Relaxed structures from a DFT study of these cases:
- Sn on Ga's site with added H near the interface of amorphous Al2O3 on amorphous InGaZnO4
- Sn on Ga's site near the interface of amorphous Al2O3 on amorphous InGaZnO4

They can include metastable forms and reference structures, such as a clean host or a free molecule. Learned potentials proposed many of the starting structures, and made any amorphous part.

A periodic cell (Al52Ga19HIn20O158SnZn20, charge +2), relaxed in r2SCAN:
271
Lattice="11 0 0 0 11 0 0 0 25.6374" pbc="T T T"
O 7.544 9.473 0.235
O 0.272 9.929 0.234
Ga 8.292 3.711 0.285
In 2.551 3.932 0.49
Zn 6.926 0.243 0.699
Zn 3.538 0.552 0.68
O 5.676 7.196 0.691
Ga 5.661 5.274 0.998
O 8.957 5.309 0.999
In 10.932 6.131 1.047
In 9.408 9.126 0.997
O 5.823 3.205 1.142
In 3.527 7.495 1.107
O 1.37 7.736 1.134
O 3.821 5.37 1.318
O 9.092 2.652 1.588
O 3.096 2.192 1.678
Zn 10.995 2.896 1.683
O 3.298 9.903 1.684
O 0.396 0.962 1.77
Zn 1.433 9.679 1.845
O 0.918 4.524 2.134
O 5.81 0.269 2.405
O 9.677 7.512 2.391
Ga 5.727 2.119 2.544
O 8.789 10.585 2.47
O 6.384 5.521 2.762
Zn 8.467 5.789 2.836
Ga 10.371 0.269 3.136
O 4.2 7.766 3.099
Ga 2.824 2.045 3.466
Zn 8.855 2.869 3.48
O 0.438 9.727 3.526
In 4.075 9.94 3.611
O 1.172 6.754 3.737
O 7.121 2.151 3.768
Ga 10.777 7.933 3.779
O 4.587 2.718 3.897
Zn 4.979 4.712 3.898
Ga 1.357 4.922 3.931
In 6.046 7.341 3.966
In 7.289 10.961 4.082
O 9.404 4.569 4.173
O 1.56 3.07 4.256
O 2.905 0.512 4.471
O 10.081 1.495 4.481
Zn 2.962 7.118 4.494
O 3.226 5.18 4.573
O 5.875 9.407 4.608
O 7.947 6.955 4.665
O 2.967 8.867 5.28
Ga 5.847 2.526 5.433
O 6.239 4.333 5.428
O 8.726 10.16 5.376
Zn 1.205 9.58 5.478
Zn 0.155 2.978 5.583
O 10.639 8.177 5.573
In 8.258 5.068 5.8
O 5.172 6.811 5.877
O 6.775 1.048 5.955
O 0.882 4.977 5.963
In 8.532 8.302 6.222
Zn 2.991 1.042 6.43
In 2.854 4.176 6.421
In 9.681 0.641 6.475
O 4.322 2.544 6.601
In 4.696 8.674 6.577
Zn 0.212 6.63 6.692
O 0.507 10.649 6.924
O 1.645 2.521 7.036
O 9.788 2.757 6.981
O 9.247 6.52 7.128
O 4.315 10.691 7.103
Zn 5.681 5.479 7.256
O 6.872 8.911 7.497
In 6.484 0.06 7.726
O 7.456 4.562 7.697
O 1.247 7.803 7.815
O 4.049 4.645 8.11
O 8.517 0.551 8.225
Ga 0.602 9.443 8.332
In 8.165 2.751 8.444
Ga 4.484 2.718 8.577
In 0.387 3.259 8.575
O 4.176 8.421 8.641
O 6.18 1.978 8.73
Zn 8.552 5.794 8.793
Ga 3.839 10.337 8.908
O 3.415 1.256 9.138
O 5.952 6.253 9.182
Zn 2.395 7.667 9.34
O 9.694 4.271 9.39
O 2.049 9.932 9.434
In 6.277 8.313 9.474
O 10.13 9.363 9.452
O 0.005 1.486 9.555
O 5.589 10.409 9.66
Zn 1.686 0.795 9.906
Ga 4.583 5.351 10.032
O 1.652 4.009 10.106
In 9.465 0.272 10.208
O 8.294 7.116 10.161
O 4.505 3.51 10.36
O 8.241 2.117 10.48
Zn 6.478 1.136 10.615
O 0.486 7.036 10.553
Ga 9.914 7.902 10.609
O 3.261 6.591 10.671
Ga 2.905 3.117 11.193
O 7.748 10.636 11.186
In 9.425 3.532 11.324
In 1.432 5.572 11.612
Zn 7.227 6.142 11.567
O 2.428 1.388 11.743
O 6.297 8.169 11.738
Zn 3.987 0.106 11.92
O 5.347 5.775 11.852
O 3.587 9.298 11.882
O 10.679 0.108 12.034
Ga 4.48 7.507 11.955
O 5.378 1.278 12.205
O 9.356 8.545 12.328
O 0.044 3.057 12.402
O 8.273 4.794 12.448
O 2.788 4.258 12.63
Sn 7.58 9.443 12.67
Ga 0.898 1.285 12.824
Ga 10.77 9.641 13.154
Zn 4.439 4.851 13.387
O 0.866 8.142 13.371
Ga 2.57 8.944 13.389
O 0.332 5.437 13.451
O 3.578 7.269 13.515
Ga 6.077 1.973 13.706
O 7.932 2.098 13.755
O 1.508 10.583 13.836
O 5.995 3.792 13.945
Al 7.829 4.071 14.02
Al 0.059 3.794 14.107
O 6.485 9.89 14.2
O 0.577 2.033 14.473
Al 0.585 6.799 14.505
O 9.55 10.069 14.519
H 5.954 8.143 14.731
O 9.424 3.722 14.921
In 9.35 1.189 15.035
O 7.482 5.592 15.018
O 3.153 9.127 15.17
O 5.414 1.336 15.352
O 4.176 5.567 15.374
O 10.156 7.21 15.431
Al 3.654 7.371 15.393
O 5.652 7.542 15.439
O 1.969 6.586 15.531
Al 1.948 10.324 15.666
Al 6.284 10.814 15.712
O 3.094 3.244 15.754
O 0.746 4.137 15.865
Al 5.867 5.593 15.863
Al 9.806 8.948 15.928
Al 2.498 4.913 16.025
Al 1.397 2.395 16.121
Al 8.65 6.456 16.064
O 7.891 0.25 16.322
O 2.246 0.892 16.299
Al 4.627 2.638 16.398
O 8.214 8.218 16.362
O 0.426 9.599 16.357
O 10.534 1.856 16.688
Al 9.786 3.543 16.766
O 5.788 3.994 16.767
O 5.548 9.683 16.841
Al 6.569 8.175 17.022
O 8.951 5.118 17.207
O 8.094 2.763 17.307
O 3.879 7.571 17.312
O 6.688 6.312 17.4
Al 7.285 4.281 17.679
O 2.7 10.076 17.689
O 2.473 5.146 17.795
Al 7.895 1.109 17.881
O 4.297 1.837 17.913
Al 4.163 9.223 17.854
O 1.571 2.548 18.048
Al 0.941 9.534 18.102
Al 2.625 0.971 18.161
Al 2.686 6.788 18.377
O 10.358 3.515 18.541
O 1.348 7.891 18.547
O 6.47 0.474 18.681
Al 10.883 1.754 18.663
Al 1.187 4.25 18.714
O 10.199 9.071 18.651
O 0.879 0.178 18.822
O 6.778 8.434 18.769
O 9.316 0.796 18.852
O 0.161 5.714 18.965
Al 7.225 6.719 19.211
Al 9.492 5.02 19.282
Al 10.702 7.412 19.329
O 7.49 4.699 19.377
O 8.962 6.787 19.362
Al 5.093 1.45 19.49
O 4.547 9.278 19.634
Al 9.464 10.268 19.72
Al 6.367 9.91 19.836
O 3.329 0.825 19.893
O 3.442 6.674 19.966
O 0.468 1.895 20.442
O 1.929 4.186 20.373
O 5.933 6.332 20.364
O 5.967 2.753 20.453
O 7.973 10.144 20.555
Al 0.974 0.174 20.731
Al 6.135 4.57 20.817
Al 4.834 7.712 20.759
O 5.545 0.297 20.904
O 2.048 9.719 20.851
O 9.781 4.665 20.991
Al 3.744 10.408 20.974
Al 2.955 5.437 21.116
O 0.098 7.447 21.055
O 10.441 10.366 21.125
Al 1.314 2.949 21.505
O 6.195 8.727 21.477
O 4.391 4.543 21.674
Al 6.586 1.609 21.826
Al 1.653 8.151 21.801
Al 0.063 5.747 21.867
O 3.608 8.226 22.013
O 8.244 2.305 22.247
O 1.83 6.258 22.192
Al 7.575 9.576 22.178
O 7.18 4.826 22.309
Al 8.851 4.148 22.411
O 1.001 0.474 22.541
O 2.711 2.414 22.508
O 0.471 3.952 22.648
O 3.855 10.888 22.783
Al 4.141 3.333 22.937
Al 10.61 10.238 22.901
O 6.983 0.076 23.031
O 9.059 9.058 23.013
O 5.599 2.349 23.136
O 9.778 5.9 23.128
Al 2.47 0.826 23.325
O 0.787 8.871 23.287
O 5.014 6.429 23.628
Al 4.141 7.905 23.65
Al 6.57 5.749 23.7
Al 9.268 7.437 23.765
Al 5.341 10.813 23.761
Al 8.685 1.68 23.866
O 9.997 0.52 24.204
O 9.316 3.494 24.189
O 7.567 7.152 24.204
Al 0.097 3.913 24.33
O 5.362 9.108 24.252
O 4.05 3.45 24.698
O 2.838 8.072 24.794
O 2.137 0.535 24.986
Al 5.705 2.617 25.017
Al 1.052 8.417 25.017
O 6.676 4.583 25.071
O 7.494 1.933 25.182
O 1.017 5.149 25.156
O 10.278 7.678 25.2
Al 6.541 8.205 25.215
O 5.194 0.787 25.256
O 0.596 2.586 25.377
Al 0.435 0.76 25.529

A periodic cell (Al52Ga19HIn20O158SnZn20), relaxed in r2SCAN:
271
Lattice="11 0 0 0 11 0 0 0 25.6374" pbc="T T T"
O 7.59 9.489 0.227
O 0.29 9.927 0.241
Ga 8.302 3.752 0.319
In 2.575 3.952 0.501
Zn 6.948 0.254 0.699
Zn 3.564 0.549 0.689
O 5.718 7.184 0.652
Ga 5.698 5.298 1.081
O 8.981 5.332 1.077
In 3.59 7.52 1.082
O 1.405 7.731 1.133
In 9.428 9.109 1.062
O 5.861 3.231 1.175
In 10.963 6.151 1.166
O 3.844 5.391 1.312
O 3.091 2.207 1.644
O 9.08 2.663 1.613
O 3.357 9.817 1.591
Zn 10.983 2.896 1.653
O 0.399 0.974 1.754
Zn 1.482 9.661 1.842
O 0.939 4.471 2.166
O 5.819 0.297 2.346
O 9.66 7.545 2.513
O 8.8 10.6 2.495
Ga 5.804 2.124 2.578
O 6.402 5.553 2.862
Zn 8.452 5.822 2.933
Ga 10.373 0.314 3.124
O 4.32 7.702 3.084
Ga 2.849 2.031 3.442
Zn 8.866 2.861 3.523
O 0.408 9.734 3.481
In 4.278 9.893 3.49
O 1.064 6.707 3.68
O 7.16 2.097 3.832
O 4.6 2.696 3.888
Ga 10.753 7.978 3.946
Zn 4.991 4.712 3.981
Ga 1.328 4.864 3.966
O 2.9 0.368 4.167
O 9.367 4.557 4.222
In 7.402 10.936 4.177
O 1.612 3 4.34
Zn 2.884 7.117 4.254
In 6.063 7.346 4.283
O 10.085 1.462 4.529
O 6.035 9.41 4.454
O 3.201 5.187 4.564
O 7.966 6.935 4.96
Zn 1.582 10.183 5.039
O 2.96 8.844 5.087
Ga 5.723 2.435 5.501
O 6.175 4.245 5.536
O 8.782 10.097 5.547
Zn 0.117 2.906 5.652
O 10.713 8.161 5.735
O 0.838 4.901 5.881
In 8.29 5.029 5.913
O 6.602 0.917 5.964
O 5.065 6.818 6.093
In 2.777 4.091 6.393
O 4.114 2.379 6.549
In 8.737 8.266 6.627
In 9.745 0.514 6.66
Zn 0.327 6.556 6.698
O 0.833 10.76 6.747
In 3.914 8.33 6.883
Zn 2.715 0.926 7.039
O 9.74 2.601 7.074
O 1.489 2.543 7.16
Zn 5.677 5.389 7.341
O 9.439 6.303 7.278
O 4.123 10.434 7.272
O 1.796 7.669 7.55
O 6.992 8.846 7.687
In 6.36 10.886 7.722
O 7.483 4.494 7.768
Ga 0.809 9.248 7.852
O 3.995 4.537 8.078
O 8.409 0.435 8.341
In 8.081 2.626 8.496
Ga 4.351 2.68 8.495
O 10.124 8.888 8.483
O 6.048 1.941 8.568
In 0.258 3.022 8.791
Zn 8.625 5.652 8.945
O 4.187 8.33 8.977
O 3.215 1.199 9.057
O 5.97 6.086 9.248
Ga 3.814 10.241 9.18
O 1.929 9.75 9.326
Zn 2.272 7.59 9.523
In 6.316 8.168 9.505
O 9.552 4.011 9.578
O 10.783 1.194 9.707
O 5.568 10.508 9.791
O 1.702 3.857 10.032
Zn 1.5 0.485 10.052
Ga 4.624 5.23 10.162
O 8.407 7.147 10.2
Ga 10.098 7.99 10.166
O 4.555 3.345 10.34
O 0.528 6.865 10.302
In 9.114 0.121 10.453
Zn 6.025 1.493 10.542
O 7.941 1.97 10.567
O 3.196 6.381 10.716
Ga 2.931 2.941 11.16
O 10.289 9.479 11.274
In 9.151 3.272 11.549
In 1.301 5.328 11.535
O 2.2 1.339 11.631
O 6.064 8.161 11.599
Zn 7.226 6.27 11.695
O 7.626 10.336 11.67
O 3.652 9.323 11.783
O 5.334 5.704 11.919
Ga 4.347 7.423 11.898
Zn 5.467 10.258 12.002
O 5.222 1.209 12.25
O 10.996 3.387 12.341
O 8.175 4.812 12.475
O 2.808 4.136 12.552
O 10.219 0.749 12.749
Ga 0.887 1.576 12.844
Sn 7.819 8.871 13.032
Ga 10.832 9.891 13.034
Ga 2.621 9.11 13.288
Zn 4.347 4.829 13.427
O 0.868 8.315 13.355
O 0.497 5.588 13.482
O 3.522 7.349 13.52
Ga 5.994 2.01 13.654
O 7.864 2.241 13.703
O 1.454 10.726 13.775
O 5.905 3.812 14.026
Al 0.081 3.999 14.128
Al 7.75 4.123 14.057
O 6.307 9.892 14.085
O 0.953 2.461 14.386
O 9.53 9.892 14.434
Al 0.676 6.975 14.483
H 5.885 8.255 14.736
In 9.31 1.11 14.774
O 9.432 3.862 14.863
O 7.432 5.618 15.063
O 3.138 9.248 15.121
O 5.387 1.383 15.342
O 4.141 5.648 15.382
O 10.2 7.199 15.423
Al 3.641 7.472 15.367
O 5.634 7.612 15.44
O 1.97 6.714 15.613
Al 1.894 10.418 15.566
Al 6.211 10.818 15.595
O 3.096 3.353 15.838
Al 5.822 5.66 15.901
Al 9.839 8.917 15.894
O 0.693 4.265 16.017
Al 8.684 6.455 16.022
Al 1.428 2.495 16.101
Al 2.479 5.019 16.075
O 7.854 0.263 16.172
O 2.219 0.942 16.287
O 0.431 9.638 16.331
Al 4.634 2.693 16.388
O 8.243 8.209 16.366
O 10.518 1.873 16.463
Al 9.804 3.563 16.679
O 5.762 4.054 16.805
O 5.568 9.738 16.84
Al 6.585 8.22 17.009
O 8.086 2.783 17.23
O 8.935 5.14 17.204
O 3.883 7.65 17.311
O 6.639 6.375 17.427
Al 7.906 1.111 17.744
Al 7.294 4.292 17.657
O 2.715 10.136 17.726
O 2.501 5.205 17.845
Al 4.181 9.292 17.845
O 4.299 1.867 17.901
O 1.544 2.567 18.043
Al 2.63 1.004 18.139
Al 0.957 9.569 18.073
Al 2.71 6.857 18.377
O 10.33 3.506 18.495
O 1.35 7.927 18.547
O 10.208 9.091 18.635
O 6.509 0.522 18.652
O 9.324 0.801 18.749
Al 10.885 1.778 18.653
Al 1.168 4.29 18.669
O 0.868 0.204 18.821
O 6.811 8.493 18.762
O 0.132 5.732 18.927
Al 9.475 5.032 19.25
Al 7.224 6.762 19.187
Al 10.699 7.435 19.31
O 7.494 4.712 19.361
O 8.958 6.81 19.371
Al 5.121 1.49 19.463
O 4.572 9.321 19.631
Al 9.478 10.306 19.684
Al 6.394 9.964 19.811
O 3.333 0.873 19.891
O 3.458 6.725 19.971
O 0.459 1.919 20.444
O 1.902 4.226 20.358
O 5.952 6.369 20.362
O 5.984 2.786 20.451
O 7.994 10.2 20.546
Al 0.987 0.197 20.72
Al 6.155 4.603 20.805
Al 4.856 7.753 20.758
O 5.563 0.337 20.878
O 2.067 9.747 20.851
O 9.793 4.682 20.971
O 0.122 7.465 21.034
Al 3.761 10.454 20.954
Al 2.961 5.462 21.089
O 10.448 10.394 21.107
Al 1.313 2.984 21.495
O 6.217 8.763 21.472
O 4.392 4.561 21.648
Al 6.601 1.643 21.821
Al 0.075 5.77 21.845
Al 1.674 8.172 21.793
O 3.627 8.256 22.014
O 1.846 6.276 22.183
Al 7.598 9.61 22.161
O 8.266 2.332 22.254
O 7.195 4.85 22.309
Al 8.87 4.18 22.405
O 1.018 0.484 22.535
O 2.713 2.448 22.506
O 0.474 3.978 22.655
O 3.876 10.923 22.768
Al 4.156 3.363 22.93
Al 10.621 10.254 22.888
O 6.986 0.098 23.017
O 9.074 9.078 23.005
O 5.621 2.393 23.131
O 9.797 5.934 23.11
Al 2.485 0.852 23.32
O 0.784 8.873 23.286
O 5.035 6.439 23.589
Al 4.161 7.911 23.642
Al 6.589 5.762 23.715
Al 9.293 7.462 23.777
Al 5.355 10.828 23.758
Al 8.71 1.721 23.878
O 10.011 0.538 24.194
O 9.322 3.536 24.202
O 7.591 7.168 24.197
Al 0.106 3.944 24.343
O 5.377 9.122 24.26
O 4.07 3.477 24.694
O 2.844 8.053 24.769
O 2.157 0.544 24.98
Al 5.724 2.646 25.027
Al 1.06 8.405 25.022
O 6.702 4.606 25.095
O 5.204 0.815 25.236
O 7.511 1.952 25.185
O 1.006 5.164 25.212
O 10.283 7.676 25.235
Al 6.578 8.226 25.213
O 0.591 2.587 25.357
Al 0.452 0.758 25.52

A periodic cell (Al52Ga19HIn20O158SnZn20), relaxed in r2SCAN:
271
Lattice="11 0 0 0 11 0 0 0 25.6374" pbc="T T T"
O 7.578 9.485 0.222
O 0.287 9.925 0.239
Ga 8.305 3.771 0.32
In 2.574 3.961 0.496
Zn 6.957 0.258 0.7
Zn 3.558 0.555 0.7
O 5.711 7.18 0.65
Ga 5.695 5.299 1.09
O 8.965 5.354 1.094
In 3.587 7.523 1.084
O 1.4 7.731 1.136
In 9.42 9.104 1.05
O 5.854 3.24 1.177
In 10.953 6.156 1.173
O 3.841 5.396 1.311
O 3.094 2.218 1.65
O 9.11 2.685 1.596
O 3.354 9.819 1.603
O 0.414 0.979 1.742
Zn 0.014 2.905 1.656
Zn 1.476 9.658 1.844
O 0.951 4.498 2.168
O 5.822 0.31 2.353
O 8.797 10.626 2.438
O 9.655 7.564 2.531
Ga 5.811 2.141 2.588
O 6.403 5.558 2.871
Zn 8.456 5.841 2.962
Ga 10.368 0.318 3.091
O 4.312 7.696 3.089
Ga 2.852 2.049 3.449
Zn 8.877 2.902 3.501
O 0.409 9.75 3.49
In 4.271 9.891 3.504
O 1.049 6.728 3.709
O 7.19 2.114 3.808
O 4.605 2.716 3.9
Zn 5.014 4.721 4.013
Ga 1.354 4.885 3.97
Ga 10.739 8.008 3.97
In 7.372 10.937 4.111
O 2.911 0.386 4.174
O 9.394 4.575 4.243
O 1.6 3.023 4.317
Zn 2.872 7.135 4.253
In 6.05 7.332 4.304
O 6.036 9.389 4.436
O 10.107 1.49 4.48
O 3.223 5.209 4.588
O 7.958 6.92 4.983
O 2.961 8.847 5.103
Zn 1.599 10.206 5.05
O 8.768 10.092 5.449
Ga 5.71 2.466 5.517
Zn 0.14 2.987 5.649
O 6.222 4.251 5.553
O 10.682 8.196 5.767
O 6.487 0.879 5.869
O 0.886 4.947 5.9
In 8.315 5.011 5.95
O 5.085 6.821 6.146
In 9.748 0.58 6.478
In 2.816 4.176 6.461
O 4.13 2.463 6.603
In 8.688 8.285 6.606
Zn 0.329 6.587 6.707
O 0.795 10.785 6.725
In 3.896 8.322 6.914
O 9.73 2.679 7.01
Zn 2.716 0.988 7.051
O 1.51 2.591 7.144
O 4.075 10.456 7.226
O 9.459 6.328 7.3
Zn 5.77 5.495 7.448
O 1.755 7.71 7.574
In 6.327 10.882 7.638
O 6.988 8.853 7.711
O 7.5 4.539 7.836
Ga 0.757 9.291 7.857
O 8.409 0.471 8.106
O 4.072 4.625 8.143
In 8.101 2.618 8.505
O 6.086 1.942 8.562
Ga 4.404 2.705 8.551
O 10.087 8.994 8.611
In 0.267 2.995 8.78
Zn 8.787 5.6 8.983
O 4.202 8.351 8.996
O 3.225 1.232 9.065
Ga 3.791 10.262 9.121
O 1.925 9.767 9.294
O 6.042 6.184 9.438
O 10.848 1.135 9.617
O 9.535 3.873 9.636
Zn 2.247 7.652 9.556
In 6.411 8.379 9.67
O 5.533 10.529 9.707
O 1.708 3.842 10.012
In 9.242 10.866 10.021
Zn 1.534 0.449 10.131
Ga 4.56 5.274 10.12
O 0.519 6.838 10.308
O 8.486 7.027 10.286
Ga 10.102 7.98 10.284
O 4.56 3.391 10.36
Zn 6.13 1.256 10.515
O 8.034 1.665 10.513
O 3.147 6.388 10.712
O 7.793 9.702 10.908
Ga 2.938 2.939 11.152
Zn 7.169 5.873 11.348
O 10.485 9.524 11.276
In 1.232 5.272 11.537
In 9.171 2.915 11.635
O 2.227 1.335 11.672
O 5.818 8.383 11.749
O 3.385 9.313 11.791
O 5.301 5.749 11.942
Ga 4.253 7.397 11.918
O 5.214 1.192 12.2
O 0.015 3.377 12.328
Zn 5.005 10.275 12.296
O 8.134 4.58 12.354
O 2.786 4.132 12.545
O 10.187 0.827 12.797
Sn 7.649 8.814 12.775
Ga 0.917 1.534 12.901
Ga 10.745 9.92 13.067
Ga 2.451 9.028 13.328
Zn 4.324 4.813 13.416
O 0.729 8.294 13.45
O 0.466 5.564 13.506
O 3.418 7.311 13.531
Ga 5.956 1.981 13.641
O 7.824 2.174 13.678
O 1.389 10.718 13.811
O 6.314 10.11 13.912
O 5.879 3.785 14.01
Al 7.73 4.082 14.005
Al 0.06 3.966 14.113
O 0.978 2.474 14.405
Al 0.613 6.927 14.54
O 9.508 9.934 14.471
H 5.967 7.958 14.601
In 9.28 1.098 14.817
O 9.406 3.783 14.837
O 7.42 5.588 15.014
O 3.09 9.223 15.119
O 5.336 1.376 15.33
O 4.111 5.622 15.381
Al 3.6 7.447 15.367
O 5.613 7.557 15.406
O 10.146 7.161 15.471
Al 6.196 10.822 15.543
O 1.934 6.691 15.649
Al 1.859 10.398 15.598
O 3.07 3.338 15.864
Al 5.806 5.61 15.871
Al 9.806 8.903 15.872
O 0.651 4.248 16.048
Al 8.611 6.445 16.047
Al 1.407 2.48 16.124
Al 2.451 4.998 16.09
O 7.811 0.25 16.18
O 2.201 0.927 16.301
O 8.198 8.218 16.34
Al 4.605 2.671 16.399
O 0.403 9.607 16.354
O 10.515 1.853 16.486
Al 9.802 3.549 16.674
O 5.75 4.027 16.799
O 5.537 9.72 16.77
Al 6.554 8.217 16.98
O 8.072 2.742 17.23
O 8.904 5.101 17.186
O 3.888 7.636 17.3
O 6.652 6.363 17.382
Al 7.284 4.245 17.652
O 2.695 10.114 17.725
Al 7.875 1.078 17.756
Al 4.174 9.288 17.829
O 4.281 1.847 17.914
O 2.49 5.19 17.858
O 1.528 2.552 18.059
Al 0.934 9.546 18.089
Al 2.608 0.985 18.153
Al 2.705 6.846 18.372
O 10.305 3.489 18.503
O 1.34 7.905 18.555
O 6.476 0.486 18.655
Al 10.861 1.761 18.651
Al 1.149 4.275 18.674
O 6.77 8.478 18.736
O 10.196 9.072 18.663
O 0.851 0.189 18.827
O 9.301 0.779 18.754
O 0.109 5.714 18.928
Al 9.454 5.011 19.249
Al 7.202 6.747 19.16
O 7.472 4.69 19.349
O 8.934 6.791 19.347
Al 10.681 7.414 19.31
Al 5.099 1.466 19.476
O 4.552 9.309 19.622
Al 9.464 10.29 19.697
Al 6.373 9.942 19.813
O 3.312 0.851 19.903
O 3.448 6.714 19.968
O 5.937 6.352 20.342
O 0.441 1.909 20.448
O 1.886 4.216 20.361
O 5.972 2.766 20.453
O 7.975 10.174 20.544
Al 0.971 0.19 20.726
Al 4.842 7.736 20.75
Al 6.141 4.589 20.799
O 5.547 0.317 20.887
O 2.04 9.731 20.851
O 9.77 4.675 20.973
O 0.097 7.448 21.036
Al 3.741 10.425 20.964
Al 2.948 5.451 21.086
O 10.428 10.397 21.12
Al 1.3 2.972 21.497
O 6.204 8.742 21.464
O 4.381 4.55 21.643
Al 6.589 1.626 21.827
Al 0.06 5.757 21.845
Al 1.651 8.16 21.791
O 3.616 8.26 22.006
O 1.835 6.272 22.179
Al 7.58 9.594 22.163
O 8.253 2.325 22.264
O 7.178 4.843 22.305
Al 8.853 4.174 22.409
O 1.01 0.475 22.542
O 2.702 2.443 22.509
O 0.463 3.975 22.653
O 3.863 10.913 22.775
Al 4.148 3.355 22.93
Al 10.608 10.25 22.896
O 6.971 0.085 23.017
O 9.06 9.073 23.01
O 5.611 2.381 23.134
O 9.785 5.925 23.114
Al 2.478 0.848 23.323
O 0.769 8.862 23.287
O 5.022 6.437 23.578
Al 4.15 7.911 23.635
Al 6.575 5.758 23.712
Al 9.283 7.456 23.777
Al 5.342 10.826 23.765
Al 8.707 1.723 23.889
O 10.004 0.537 24.201
O 9.316 3.536 24.206
O 7.578 7.164 24.191
Al 0.101 3.947 24.343
O 5.366 9.117 24.257
O 4.067 3.48 24.692
O 2.836 8.052 24.768
O 2.157 0.541 24.984
Al 5.72 2.646 25.032
Al 1.054 8.401 25.023
O 6.7 4.607 25.093
O 5.198 0.814 25.244
O 7.505 1.951 25.193
O 0.994 5.17 25.212
O 10.273 7.672 25.237
Al 6.568 8.223 25.21
O 0.599 2.591 25.349
Al 0.452 0.759 25.517
